Relaxed structures from a DFT study of an O vacancy holding one H in amorphous In-Ga-Zn oxide (In:Ga:Zn = 2:1:2)

They can include metastable forms and reference structures, such as a clean host or a free molecule. Learned potentials proposed many of the starting structures, and made any amorphous part.

A periodic cell (Ga14HIn28O90Zn28, charge +1), relaxed in r2SCAN:
161
Lattice="12.7584 0 0 0 12.7584 0 0 0 12.7584" pbc="T T T"
O 3.186 8.357 0.035
O 3.761 1.877 0.092
Zn 11.133 3.002 0.127
Zn 4.405 10.134 0.117
Zn 4.598 6.867 0.183
In 0.557 5.617 0.281
O 9.081 0.522 0.495
Ga 0.501 1.022 0.473
In 8.411 5.399 0.453
In 5.802 2.735 0.667
O 10.736 8.586 0.691
Zn 10.228 10.669 0.707
O 1.349 2.705 1.006
O 9.613 3.729 1.091
O 6.087 10.999 1.129
Zn 12.597 8.841 1.245
In 7.316 9.184 1.176
O 8.208 7.159 1.543
O 11.788 1.494 1.689
O 0.93 7.217 1.658
O 1.729 0.306 1.871
H 0.058 10.982 1.877
O 4.368 3.546 1.973
O 4.213 6.532 1.968
O 3.496 10.238 1.99
In 8.951 1.838 2.145
O 12.388 4.768 2.088
In 2.831 8.121 2.133
O 6.924 1.945 2.222
In 3.225 1.77 2.263
O 8.969 9.961 2.296
O 0.669 10.385 2.362
Ga 11.175 12.536 2.392
Ga 2.205 11.453 2.536
Zn 0.106 2.956 2.598
In 9.893 8.062 2.641
Zn 10.487 4.469 2.706
Ga 4.779 5.074 2.911
O 6.207 8.762 3.138
In 5.267 10.842 3.075
O 4.385 0.154 3.19
O 6.614 5.198 3.164
Zn 12.568 6.586 3.254
Zn 7.134 7.02 3.288
O 11.815 8.529 3.334
O 9.66 0.297 3.476
O 10.548 6.133 3.566
Zn 8.643 11.3 3.568
Zn 6.109 1.041 3.719
O 9.37 3.212 3.811
O 6.874 11.944 3.992
O 12.326 12.329 3.955
O 2.771 8.153 4.181
O 3.095 2.135 4.352
Zn 7.528 4.003 4.395
O 8.635 7.722 4.416
In 12.116 10.269 4.393
O 2.389 11.522 4.366
O 12.494 2.612 4.506
O 3.961 5.077 4.554
O 0.675 6.172 4.932
Ga 3.208 0.355 4.963
O 6.291 2.533 5.028
Zn 2.667 6.408 5
Ga 0.095 0.859 5.148
O 4.827 10.176 5.091
O 10.106 10.68 5.054
Zn 6.026 8.594 5.181
Ga 9.766 6.352 5.271
Zn 0.399 4.301 5.449
In 2.79 9.781 5.443
In 10.406 2.858 5.607
In 4.301 3.336 5.646
Zn 9.774 12.537 5.578
O 8.347 5.254 5.722
Zn 9.186 9.097 5.756
O 0.634 9.574 5.918
In 6.277 11.51 6.014
O 4.664 0.191 6.119
O 1.626 0.614 6.094
O 11.29 4.668 6.114
Zn 0.026 7.579 6.16
O 10.733 7.703 6.173
O 7.367 9.691 6.171
O 11.321 0.818 6.328
O 8.042 0.034 6.439
O 1.953 3.782 6.532
Zn 7.275 2.015 6.622
O 2.452 6.717 6.937
O 5.687 7.565 6.988
O 8.984 2.73 7.074
O 5.73 4.268 7.142
In 7.128 5.856 7.325
Zn 1.921 1.956 7.489
O 3.92 2.302 7.622
O 3.003 9.7 7.566
Ga 2.086 5.11 7.792
O 8.497 7.499 7.855
Ga 4.822 0.564 7.955
Zn 11.485 4.801 7.994
In 3.807 7.724 8.128
In 0.872 9.922 8.069
O 5.788 11.485 8.148
Ga 11.782 0.381 8.175
Zn 10.666 7.879 8.169
O 12.681 8.05 8.153
In 7.048 9.039 8.174
O 6.531 1.338 8.391
In 8.036 12.37 8.501
O 0.354 1.593 8.553
Ga 4.78 3.659 8.601
O 8.606 10.413 8.628
O 12.392 11.482 8.739
O 0.584 4.977 8.838
Zn 9.541 2.53 8.863
O 3.566 5.016 8.904
O 10.12 0.549 8.986
O 10.537 6.092 9.083
O 3.541 0.094 9.201
O 11.118 3.473 9.38
O 7.531 5.528 9.398
O 5.078 8.918 9.43
In 3.945 10.774 9.373
Zn 0.403 6.774 9.556
Ga 8.835 6.871 9.752
O 2.429 7.366 9.824
O 1.787 10.252 9.969
O 10.265 8.436 10.097
In 0.156 2.84 10.239
O 5.456 3.305 10.245
O 7.602 8.301 10.286
In 6.945 1.833 10.44
In 9.177 10.123 10.578
O 7.967 12.523 10.608
O 8.874 2.497 10.695
Zn 10.669 4.88 10.674
Zn 3.213 5.774 10.653
O 2.132 2.498 10.797
Zn 6.395 4.936 10.788
Ga 5.911 8.075 10.88
In 0.056 11.309 10.927
O 5.081 6.412 11.117
In 9.939 0.647 11.242
In 3.203 0.498 11.266
In 1.712 8.629 11.388
O 4.157 11.345 11.419
O 10.747 11.408 11.443
O 0.095 7.06 11.482
O 9.485 6.142 11.582
Zn 10.977 7.721 11.748
O 11.848 1.568 11.759
O 12.179 4.291 11.846
O 1.251 12.718 11.914
O 6.159 1.116 12.183
O 2.511 5.069 12.313
O 0.33 9.801 12.346
Ga 2.563 3.245 12.411
O 8.402 10.368 12.477
O 6.705 4.451 12.642
O 5.792 8.558 12.636
In 7.3 12.223 12.695

A periodic cell (Ga14HIn28O90Zn28, charge +1), relaxed in HSE06:
161
Lattice="12.7584 0 0 0 12.7584 0 0 0 12.7584" pbc="T T T"
O 3.171 8.37 0.047
O 3.768 1.868 0.076
Zn 11.147 2.999 0.148
Zn 4.404 10.154 0.127
Zn 4.599 6.905 0.192
In 0.561 5.62 0.278
In 8.425 5.397 0.434
O 9.078 0.542 0.495
Ga 0.511 1.011 0.484
In 5.82 2.74 0.673
O 10.743 8.585 0.695
Zn 10.232 10.659 0.709
O 1.365 2.684 1.019
O 9.612 3.737 1.099
O 6.101 11.011 1.131
Zn 12.604 8.841 1.24
In 7.313 9.193 1.168
O 8.213 7.154 1.52
O 11.807 1.49 1.687
O 0.931 7.215 1.659
O 1.758 0.292 1.858
H 0.076 10.977 1.873
O 4.372 3.535 1.954
O 4.199 6.527 1.967
O 3.508 10.231 2.004
In 8.946 1.848 2.148
O 12.388 4.766 2.084
In 2.83 8.115 2.14
O 6.929 1.962 2.236
In 3.25 1.751 2.252
O 8.95 9.947 2.292
O 0.682 10.382 2.355
Ga 11.171 12.54 2.388
Ga 2.218 11.446 2.542
Zn 0.124 2.957 2.599
In 9.887 8.068 2.63
Zn 10.488 4.476 2.715
Ga 4.761 5.063 2.905
O 6.203 8.764 3.126
In 5.278 10.844 3.075
O 4.396 0.145 3.179
O 6.586 5.202 3.185
Zn 7.126 7.019 3.245
Zn 12.564 6.589 3.259
O 11.799 8.541 3.338
O 9.658 0.308 3.467
Zn 8.647 11.309 3.55
O 10.534 6.147 3.567
Zn 6.112 1.041 3.726
O 9.376 3.214 3.816
O 12.325 12.325 3.949
O 6.873 11.936 4.005
O 2.774 8.159 4.182
O 3.136 2.128 4.337
Zn 7.521 4.011 4.407
O 8.617 7.736 4.394
In 12.107 10.276 4.383
O 2.402 11.526 4.367
O 12.499 2.606 4.501
O 3.932 5.052 4.537
O 0.673 6.187 4.944
Ga 3.217 0.359 4.962
O 6.297 2.532 5.048
Zn 2.669 6.413 5.012
O 10.106 10.688 5.04
Ga 0.09 0.857 5.14
O 4.825 10.178 5.084
Zn 6.033 8.611 5.182
Ga 9.725 6.385 5.254
In 2.788 9.787 5.431
Zn 0.406 4.304 5.463
In 10.416 2.865 5.599
In 4.311 3.338 5.645
Zn 9.773 12.536 5.588
O 8.335 5.274 5.735
Zn 9.176 9.113 5.737
O 0.627 9.595 5.905
In 6.268 11.503 6.021
O 4.666 0.179 6.117
O 1.628 0.629 6.071
O 11.313 4.635 6.131
Zn 12.747 7.603 6.141
O 10.704 7.708 6.17
O 7.362 9.695 6.189
O 11.328 0.809 6.325
O 8.038 0.006 6.457
O 1.957 3.783 6.541
Zn 7.295 1.978 6.625
O 2.514 6.697 6.953
O 5.693 7.577 7.014
O 9.005 2.705 7.056
O 5.694 4.306 7.143
In 7.118 5.858 7.34
Zn 1.915 1.958 7.477
O 2.99 9.71 7.55
O 3.934 2.292 7.606
Ga 2.102 5.105 7.801
O 8.491 7.492 7.865
Ga 4.824 0.557 7.954
Zn 11.499 4.804 8.007
In 3.808 7.764 8.125
O 12.675 8.072 8.139
In 0.872 9.927 8.057
O 5.768 11.494 8.145
Ga 11.784 0.373 8.173
Zn 10.659 7.871 8.174
In 7.056 9.021 8.18
O 6.535 1.324 8.4
In 8.018 12.361 8.514
O 0.352 1.582 8.559
Ga 4.778 3.646 8.598
O 8.572 10.413 8.657
O 12.408 11.48 8.737
O 0.584 5.017 8.814
Zn 9.568 2.516 8.853
O 10.123 0.533 8.98
O 3.531 4.945 8.951
O 10.527 6.093 9.085
O 3.551 0.099 9.214
O 11.135 3.472 9.389
O 7.52 5.534 9.399
O 5.067 8.938 9.436
In 3.939 10.788 9.384
Zn 0.429 6.799 9.541
Ga 8.829 6.864 9.758
O 2.447 7.377 9.826
O 1.784 10.242 9.957
O 10.247 8.438 10.103
O 5.482 3.295 10.226
In 0.132 2.793 10.262
O 7.588 8.291 10.283
In 6.949 1.824 10.443
In 9.173 10.121 10.585
O 7.961 12.522 10.613
O 8.871 2.469 10.673
Zn 10.707 4.899 10.674
Zn 3.214 5.777 10.66
O 2.096 2.473 10.825
Zn 6.38 4.936 10.79
Ga 5.901 8.083 10.876
In 0.047 11.296 10.919
O 5.08 6.423 11.129
In 9.931 0.642 11.238
In 3.169 0.494 11.267
In 1.72 8.635 11.385
O 4.119 11.352 11.424
O 10.742 11.41 11.417
O 0.106 7.058 11.479
O 9.49 6.139 11.58
Zn 10.989 7.731 11.741
O 11.828 1.561 11.763
O 12.186 4.286 11.861
O 1.224 12.708 11.91
O 6.197 1.134 12.202
O 2.494 5.053 12.314
O 0.319 9.786 12.318
Ga 2.56 3.234 12.419
O 8.402 10.374 12.474
O 6.726 4.444 12.643
O 5.79 8.58 12.628
In 7.316 12.232 12.701

A periodic cell (Ga14HIn28O90Zn28, charge +1), relaxed in r2SCAN:
161
Lattice="12.7584 0 0 0 12.7584 0 0 0 12.7584" pbc="T T T"
O 3.802 1.847 0.082
Zn 11.168 2.968 0.135
O 3.126 8.419 0.072
Zn 4.361 10.162 0.128
Zn 4.516 6.949 0.234
In 0.58 5.612 0.295
O 9.037 0.574 0.451
Ga 0.538 0.966 0.458
In 8.447 5.375 0.469
In 5.819 2.76 0.729
O 10.767 8.574 0.713
Zn 10.279 10.541 0.76
H 9.665 12.648 0.77
O 1.388 2.644 0.999
O 9.639 3.671 1.115
O 6.098 11.02 1.128
In 7.294 9.199 1.189
Zn 12.613 8.977 1.302
O 8.192 7.149 1.526
O 0.864 7.203 1.644
O 11.822 1.425 1.661
O 1.73 0.214 1.827
O 4.33 3.547 1.971
O 4.084 6.567 1.999
O 3.541 10.3 1.97
O 12.404 4.712 2.101
In 3.23 1.702 2.233
In 2.685 8.24 2.198
In 8.973 1.876 2.256
O 6.964 2.017 2.289
O 8.964 9.928 2.299
Ga 11.269 12.459 2.404
Ga 2.071 11.341 2.532
Zn 0.151 2.903 2.583
In 9.859 8.012 2.638
O 0.926 9.939 2.62
Zn 10.533 4.418 2.732
Ga 4.71 5.105 2.897
O 6.56 5.217 3.132
O 6.216 8.791 3.126
In 5.255 10.896 3.077
O 4.458 0.215 3.208
Zn 12.545 6.567 3.247
Zn 7.079 7.032 3.256
O 9.724 0.281 3.432
O 11.719 8.426 3.417
O 10.498 6.08 3.573
Zn 8.681 11.292 3.562
Zn 6.155 1.07 3.78
O 9.366 3.23 3.872
O 12.435 12.272 3.893
O 6.917 11.959 3.966
O 2.94 8.132 4.242
O 3 2.106 4.309
In 12.247 10.187 4.312
O 2.456 11.52 4.345
Zn 7.482 4.043 4.372
O 8.588 7.712 4.415
O 12.517 2.567 4.476
O 3.957 5.061 4.577
Ga 3.232 0.341 4.941
O 0.679 6.152 4.923
O 6.232 2.599 5.035
Zn 2.669 6.408 5.012
O 10.193 10.657 4.988
Ga 0.137 0.825 5.111
O 4.876 10.211 5.105
Zn 6.054 8.618 5.172
Ga 9.707 6.36 5.253
Zn 0.422 4.265 5.425
In 2.83 9.787 5.442
In 10.41 2.805 5.64
In 4.206 3.291 5.609
Zn 9.805 12.456 5.615
O 8.318 5.248 5.743
Zn 9.227 9.115 5.699
O 0.678 9.535 5.927
In 6.336 11.532 5.997
O 4.696 0.225 6.094
O 1.642 0.577 6.1
Zn 0.006 7.559 6.145
O 11.352 4.57 6.151
O 10.708 7.662 6.179
O 7.41 9.68 6.181
O 11.356 0.78 6.289
O 8.096 12.73 6.425
O 1.988 3.762 6.521
Zn 7.109 2.45 6.786
O 2.454 6.708 6.952
O 5.716 7.547 7.009
O 8.964 2.729 7.087
O 5.89 4.157 7.229
In 7.156 5.873 7.38
Zn 1.938 1.918 7.489
O 3.93 2.31 7.615
O 3.04 9.694 7.573
Ga 2.113 5.094 7.785
Ga 4.846 0.556 7.936
O 8.52 7.489 7.919
Zn 11.52 4.784 8.013
Ga 11.825 0.361 8.136
In 3.829 7.714 8.129
O 12.678 8.031 8.148
In 0.903 9.889 8.062
O 5.801 11.517 8.136
Zn 10.662 7.843 8.171
In 7.078 9.036 8.185
O 6.531 1.373 8.406
In 8.03 12.399 8.462
O 0.375 1.58 8.553
Ga 4.788 3.642 8.625
O 8.59 10.432 8.668
O 12.415 11.462 8.714
Zn 9.568 2.57 8.847
O 10.147 0.562 8.911
O 0.63 4.94 8.854
O 3.621 5.043 8.876
O 10.557 6.066 9.102
O 3.54 0.091 9.167
O 11.154 3.46 9.406
O 5.112 8.918 9.433
In 3.974 10.773 9.362
O 7.542 5.528 9.459
Zn 0.432 6.755 9.535
Ga 8.86 6.862 9.813
O 2.449 7.361 9.824
O 1.817 10.246 9.97
O 10.288 8.416 10.118
In 0.197 2.831 10.244
O 5.432 3.316 10.287
O 7.624 8.294 10.343
In 6.965 1.895 10.447
In 9.203 10.1 10.588
O 7.968 12.574 10.574
O 8.913 2.502 10.684
Zn 10.725 4.879 10.7
Zn 3.23 5.769 10.651
O 2.175 2.495 10.791
Zn 6.366 4.961 10.83
Ga 5.92 8.077 10.905
In 0.061 11.306 10.893
In 9.987 0.657 11.085
In 3.219 0.503 11.23
O 5.066 6.43 11.179
In 1.692 8.617 11.385
O 4.279 11.393 11.4
O 10.744 11.443 11.402
O 0.121 7.026 11.459
O 9.538 6.128 11.62
O 11.854 1.543 11.737
Zn 11.051 7.736 11.761
O 12.219 4.263 11.87
O 1.272 12.711 11.857
O 6.266 1.187 12.228
O 2.523 5.048 12.303
O 0.268 9.786 12.297
Ga 2.605 3.229 12.42
O 8.424 10.398 12.485
In 7.168 12.142 12.534
O 6.758 4.417 12.646
O 5.762 8.596 12.647

A periodic cell (Ga14HIn28O90Zn28, charge +1), relaxed in HSE06:
161
Lattice="12.7584 0 0 0 12.7584 0 0 0 12.7584" pbc="T T T"
O 3.805 1.834 0.063
O 3.112 8.429 0.074
Zn 4.363 10.175 0.134
Zn 11.179 2.96 0.153
Zn 4.52 6.979 0.24
In 0.588 5.612 0.291
O 9.046 0.592 0.455
Ga 0.553 0.947 0.473
In 8.466 5.376 0.451
In 5.835 2.764 0.73
O 10.779 8.581 0.727
Zn 10.268 10.54 0.78
H 9.682 12.685 0.775
O 1.407 2.619 1.009
O 9.64 3.678 1.127
O 6.108 11.032 1.123
In 7.291 9.208 1.184
Zn 12.632 8.979 1.281
O 8.207 7.146 1.507
O 0.867 7.198 1.642
O 11.847 1.417 1.655
O 1.761 0.194 1.814
O 4.337 3.531 1.954
O 4.072 6.556 1.993
O 3.552 10.285 1.985
O 12.405 4.711 2.098
In 3.254 1.679 2.216
In 2.687 8.228 2.196
In 8.959 1.896 2.264
O 6.96 2.012 2.293
O 8.944 9.918 2.303
Ga 11.264 12.472 2.409
Ga 2.088 11.33 2.537
Zn 0.172 2.906 2.581
In 9.861 8.024 2.634
O 0.917 9.952 2.604
Zn 10.535 4.428 2.744
Ga 4.694 5.091 2.889
O 6.533 5.22 3.148
O 6.212 8.789 3.107
In 5.266 10.895 3.074
O 4.462 0.201 3.199
Zn 7.079 7.028 3.211
Zn 12.544 6.572 3.25
O 9.717 0.303 3.414
O 11.709 8.431 3.44
Zn 8.687 11.31 3.549
O 10.481 6.095 3.575
Zn 6.151 1.068 3.791
O 9.364 3.237 3.881
O 12.43 12.275 3.893
O 6.913 11.95 3.979
O 2.915 8.136 4.234
O 3.02 2.089 4.287
In 12.251 10.197 4.294
O 2.46 11.512 4.348
Zn 7.465 4.059 4.393
O 8.568 7.732 4.396
O 12.521 2.565 4.468
O 3.929 5.034 4.559
Ga 3.232 0.334 4.937
O 0.672 6.16 4.935
Zn 2.667 6.41 5.018
O 10.195 10.67 4.972
Ga 0.128 0.831 5.105
O 6.216 2.606 5.051
O 4.879 10.204 5.096
Ga 9.668 6.393 5.238
Zn 6.085 8.636 5.161
Zn 0.425 4.263 5.436
In 2.834 9.783 5.432
In 10.404 2.811 5.639
In 4.189 3.279 5.595
Zn 9.805 12.445 5.649
Zn 9.226 9.134 5.684
O 8.306 5.273 5.758
O 0.674 9.553 5.912
In 6.328 11.523 6.003
O 4.69 0.209 6.09
O 1.638 0.589 6.081
Zn 12.724 7.586 6.118
O 11.373 4.527 6.174
O 10.678 7.67 6.178
O 7.41 9.681 6.2
O 11.354 0.785 6.287
O 8.091 12.69 6.447
O 1.999 3.762 6.522
Zn 7.098 2.474 6.811
O 2.521 6.691 6.96
O 5.733 7.549 7.048
O 8.966 2.712 7.077
O 5.908 4.169 7.255
In 7.163 5.878 7.412
Zn 1.931 1.92 7.479
O 3.944 2.307 7.596
O 3.032 9.698 7.557
Ga 2.134 5.091 7.787
Ga 4.841 0.55 7.929
O 8.524 7.486 7.94
Zn 11.539 4.785 8.029
In 0.903 9.895 8.043
Ga 11.825 0.359 8.133
In 3.839 7.745 8.127
O 12.675 8.051 8.132
O 5.781 11.524 8.131
Zn 10.659 7.839 8.178
In 7.087 9.017 8.193
O 6.523 1.363 8.416
In 8.001 12.388 8.475
O 0.37 1.576 8.556
Ga 4.795 3.627 8.625
O 8.555 10.433 8.697
O 12.43 11.464 8.7
Zn 9.588 2.563 8.839
O 0.638 4.972 8.828
O 10.149 0.554 8.903
O 3.605 4.988 8.906
O 10.566 6.075 9.109
O 3.545 0.094 9.174
O 11.164 3.463 9.422
O 5.105 8.937 9.44
In 3.965 10.783 9.363
O 7.547 5.54 9.478
Zn 0.455 6.775 9.514
Ga 8.867 6.864 9.834
O 2.469 7.367 9.82
O 1.809 10.236 9.95
O 10.274 8.423 10.132
In 0.169 2.784 10.268
O 5.455 3.307 10.28
O 7.615 8.292 10.347
In 6.96 1.877 10.451
In 9.195 10.102 10.596
O 7.958 12.568 10.581
O 8.898 2.472 10.66
Zn 10.772 4.91 10.705
Zn 3.236 5.766 10.654
O 2.137 2.466 10.814
Zn 6.361 4.959 10.838
Ga 5.913 8.085 10.902
In 0.047 11.291 10.875
In 9.979 0.653 11.066
In 3.182 0.491 11.228
O 5.069 6.439 11.188
In 1.707 8.619 11.369
O 4.218 11.388 11.398
O 10.737 11.448 11.358
O 0.141 7.019 11.452
O 9.55 6.13 11.624
O 11.828 1.537 11.733
Zn 11.089 7.776 11.758
O 12.229 4.254 11.889
O 1.241 12.693 11.853
O 6.295 1.195 12.247
O 0.241 9.751 12.242
O 2.511 5.027 12.299
Ga 2.6 3.213 12.422
O 8.428 10.408 12.489
O 5.763 8.611 12.643
In 7.199 12.161 12.559
O 6.777 4.418 12.658

A periodic cell (Ga14HIn28O90Zn28, charge +1), relaxed in r2SCAN:
161
Lattice="12.7584 0 0 0 12.7584 0 0 0 12.7584" pbc="T T T"
Zn 11.05 3.089 0.017
O 3.256 8.333 0.014
O 3.803 1.847 0.066
Zn 4.307 10.091 0.081
In 7.351 12.196 0.118
Zn 4.643 6.782 0.182
In 0.582 5.62 0.29
Ga 0.497 1.055 0.42
O 9.309 0.512 0.466
In 8.452 5.422 0.502
Zn 10.069 10.367 0.473
O 10.776 8.515 0.669
In 5.951 2.789 0.842
O 1.366 2.711 0.955
O 9.654 3.735 1.126
O 5.856 10.829 1.112
In 7.225 9.124 1.25
Zn 12.564 9.06 1.356
O 8.256 7.173 1.595
O 0.912 7.267 1.619
O 1.71 0.293 1.786
O 11.909 1.366 1.795
O 4.14 6.436 1.941
H 7.625 12.492 1.933
O 4.404 3.476 2.042
O 3.145 10.236 1.986
In 9.106 1.707 2.15
O 12.457 4.725 2.103
In 2.829 8.071 2.125
In 3.235 1.689 2.209
O 9.067 9.988 2.222
O 12.626 11.01 2.335
O 7.132 2.244 2.509
Ga 1.765 11.394 2.495
Zn 0.22 2.925 2.634
In 9.945 8.063 2.664
Zn 10.566 4.409 2.757
Ga 11.667 12.632 2.835
Ga 4.777 5.051 2.945
O 6.616 5.196 3.111
In 5.056 10.893 3.054
Zn 8.428 11.534 3.123
O 4.425 0.206 3.194
Zn 12.614 6.585 3.226
O 6.175 8.691 3.152
O 11.924 8.56 3.284
Zn 7.188 6.982 3.354
O 9.898 0.104 3.453
O 10.592 6.123 3.539
Zn 6.14 1.058 3.785
O 9.489 3.096 3.825
O 6.774 11.919 4.018
Zn 7.491 3.824 4.18
O 2.825 8.108 4.187
O 2.881 2.034 4.283
O 2.33 11.484 4.286
O 8.698 7.721 4.417
O 12.561 2.601 4.546
In 12.118 10.225 4.523
O 12.455 12.367 4.458
O 3.985 5.046 4.593
Ga 3.162 0.291 4.948
O 0.69 6.151 4.906
Zn 2.677 6.372 5.021
O 6.126 2.564 5.072
O 4.782 10.187 5.064
Zn 5.954 8.586 5.156
Ga 9.804 6.3 5.257
O 10.266 10.575 5.335
Zn 0.414 4.288 5.428
In 2.772 9.761 5.43
Ga 0.206 1.024 5.483
In 4.043 3.232 5.627
O 8.352 5.189 5.622
Zn 9.798 12.41 5.58
In 10.326 2.841 5.72
Zn 9.15 9.087 5.775
O 0.685 9.491 5.958
In 6.306 11.503 6.016
O 4.644 0.177 6.088
O 11.293 4.634 6.123
Zn 0.075 7.496 6.204
O 10.794 7.613 6.165
O 7.304 9.636 6.16
O 1.75 0.54 6.3
O 2.032 3.82 6.431
O 8.096 12.704 6.434
O 11.3 0.938 6.479
Zn 7.045 2.48 6.806
O 2.398 6.71 6.958
O 5.674 7.501 6.984
O 8.891 2.749 7.176
O 5.907 4.146 7.267
In 7.197 5.82 7.291
O 2.997 9.681 7.578
O 3.952 2.279 7.671
Ga 2.116 5.043 7.764
O 8.518 7.489 7.813
Ga 4.872 0.52 7.93
Zn 2.158 1.373 8.019
Zn 11.509 4.793 7.995
In 3.799 7.681 8.129
Zn 10.675 7.862 8.142
In 7.01 8.987 8.148
In 0.859 9.881 8.09
O 5.688 11.492 8.147
O 12.679 8.013 8.185
Ga 11.755 0.354 8.265
O 6.54 1.316 8.453
In 8.075 12.44 8.493
O 8.502 10.434 8.608
O 0.374 1.491 8.693
Ga 4.813 3.624 8.655
O 0.622 4.913 8.84
O 12.357 11.432 8.787
Zn 9.49 2.56 8.938
O 3.616 5.013 8.859
O 3.428 0.122 9.124
O 10.11 0.54 9.078
O 10.556 6.087 9.078
In 3.915 10.748 9.332
O 11.124 3.453 9.371
O 7.585 5.508 9.395
O 5.065 8.887 9.43
Zn 0.456 6.728 9.549
Ga 8.85 6.87 9.738
O 2.441 7.336 9.836
O 1.754 10.197 9.994
O 10.228 8.438 10.09
In 0.187 2.896 10.243
O 7.582 8.275 10.23
O 5.471 3.265 10.31
In 6.941 1.772 10.547
In 9.046 10.09 10.532
Zn 10.651 4.877 10.646
Zn 3.243 5.739 10.629
O 7.951 12.51 10.657
O 2.176 2.498 10.759
O 8.87 2.503 10.764
Zn 6.459 4.894 10.793
Ga 5.905 8.016 10.866
In 0.046 11.231 10.969
O 5.097 6.339 11.081
In 3.161 0.474 11.271
In 9.963 0.62 11.258
In 1.721 8.579 11.428
O 4.122 11.346 11.36
O 0.114 7.063 11.464
O 10.715 11.29 11.524
O 9.5 6.136 11.593
Zn 10.991 7.665 11.708
O 11.858 1.631 11.814
O 12.192 4.343 11.808
O 1.195 12.737 11.839
O 2.522 5.051 12.289
O 6.324 1.171 12.405
Ga 2.626 3.229 12.391
O 8.229 10.282 12.433
O 0.47 9.837 12.474
O 5.848 8.387 12.637
O 6.742 4.488 12.678

A periodic cell (Ga14HIn28O90Zn28, charge +1), relaxed in HSE06:
161
Lattice="12.7584 0 0 0 12.7584 0 0 0 12.7584" pbc="T T T"
O 3.779 1.81 0.044
O 3.232 8.348 0.026
Zn 11.083 3.089 0.052
Zn 4.307 10.106 0.085
In 7.355 12.217 0.132
Zn 4.635 6.824 0.188
In 0.597 5.622 0.29
Ga 0.504 1.037 0.423
O 9.303 0.535 0.471
In 8.489 5.425 0.485
Zn 10.049 10.367 0.459
O 10.77 8.529 0.668
In 6.007 2.812 0.862
O 1.368 2.69 0.95
O 9.665 3.743 1.139
O 5.858 10.843 1.121
In 7.212 9.138 1.24
Zn 12.561 9.057 1.349
O 8.255 7.174 1.565
O 0.912 7.267 1.623
O 1.734 0.279 1.775
O 11.928 1.345 1.792
O 4.125 6.435 1.937
H 7.606 12.525 1.939
O 4.417 3.461 2.003
O 3.147 10.226 2.008
O 12.463 4.721 2.096
In 2.823 8.068 2.134
In 3.269 1.659 2.182
In 9.113 1.709 2.163
O 9.038 9.981 2.208
O 12.646 11.005 2.347
O 7.152 2.249 2.532
Ga 1.78 11.395 2.509
Zn 0.254 2.919 2.626
In 9.932 8.073 2.645
Zn 10.578 4.404 2.778
Ga 11.677 12.627 2.839
Ga 4.757 5.036 2.928
O 6.589 5.192 3.121
O 6.17 8.688 3.138
In 5.066 10.899 3.057
Zn 8.425 11.541 3.11
O 4.442 0.196 3.181
Zn 12.603 6.583 3.23
Zn 7.173 6.98 3.302
O 11.897 8.564 3.282
O 9.904 0.099 3.437
O 10.571 6.133 3.533
Zn 6.144 1.054 3.805
O 9.503 3.087 3.842
O 6.778 11.911 4.033
Zn 7.474 3.825 4.187
O 2.821 8.11 4.189
O 2.916 2.022 4.253
O 2.337 11.489 4.296
O 8.675 7.739 4.388
O 12.599 2.591 4.524
In 12.115 10.221 4.516
O 12.45 12.356 4.462
O 3.958 5.019 4.565
Ga 3.169 0.295 4.947
O 0.685 6.154 4.912
Zn 2.675 6.37 5.029
O 6.117 2.57 5.09
O 4.778 10.19 5.056
Ga 9.755 6.342 5.229
Zn 5.962 8.606 5.151
O 10.271 10.574 5.314
Zn 0.429 4.274 5.438
In 2.772 9.761 5.421
Ga 0.201 1.024 5.47
In 4.031 3.223 5.611
O 8.352 5.208 5.643
Zn 9.803 12.404 5.588
In 10.316 2.848 5.738
Zn 9.136 9.106 5.75
O 0.683 9.501 5.945
In 6.303 11.501 6.026
O 4.649 0.174 6.081
O 11.338 4.573 6.154
Zn 0.042 7.507 6.183
O 10.766 7.612 6.156
O 7.297 9.638 6.176
O 1.751 0.564 6.281
O 2.057 3.828 6.432
O 11.301 0.939 6.473
O 8.1 12.667 6.454
Zn 7.033 2.497 6.833
O 2.451 6.696 6.969
O 5.685 7.504 7.011
O 8.891 2.727 7.18
O 5.929 4.162 7.296
In 7.204 5.829 7.318
O 2.985 9.683 7.567
O 3.969 2.276 7.657
Ga 2.138 5.04 7.771
O 8.517 7.495 7.83
Ga 4.867 0.515 7.925
Zn 2.154 1.364 8.014
Zn 11.534 4.792 8.015
In 3.806 7.707 8.127
Zn 10.67 7.852 8.14
In 0.854 9.878 8.077
O 5.646 11.487 8.135
O 12.676 8.022 8.166
In 7.013 8.978 8.154
Ga 11.752 0.349 8.26
O 6.535 1.297 8.465
In 8.084 12.452 8.505
O 8.456 10.447 8.64
O 0.366 1.482 8.695
Ga 4.82 3.613 8.654
O 0.636 4.935 8.828
O 12.36 11.427 8.774
Zn 9.508 2.564 8.945
O 3.608 4.97 8.888
O 3.42 0.126 9.123
O 10.113 0.533 9.081
O 10.556 6.092 9.08
In 3.907 10.754 9.323
O 11.137 3.457 9.393
O 7.59 5.524 9.411
O 5.061 8.897 9.429
Zn 0.487 6.744 9.533
Ga 8.855 6.875 9.753
O 2.461 7.345 9.84
O 1.737 10.186 9.977
O 10.216 8.447 10.097
O 7.575 8.274 10.238
In 0.166 2.854 10.266
O 5.493 3.26 10.302
In 9.03 10.086 10.538
In 6.934 1.763 10.557
Zn 3.252 5.739 10.636
Zn 10.705 4.91 10.652
O 7.938 12.526 10.664
O 2.143 2.474 10.768
O 8.855 2.483 10.754
Zn 6.455 4.895 10.8
Ga 5.899 8.024 10.862
In 0.025 11.218 10.951
O 5.103 6.35 11.099
In 3.122 0.455 11.265
In 9.946 0.627 11.264
O 4.084 11.34 11.347
In 1.723 8.587 11.42
O 0.13 7.059 11.46
O 10.697 11.297 11.506
O 9.525 6.146 11.597
Zn 11.014 7.687 11.703
O 11.845 1.623 11.821
O 12.208 4.338 11.825
O 1.165 12.714 11.832
O 2.513 5.027 12.287
O 6.342 1.197 12.43
Ga 2.619 3.206 12.387
O 0.433 9.816 12.434
O 8.211 10.303 12.427
O 5.83 8.428 12.626
O 6.787 4.49 12.684
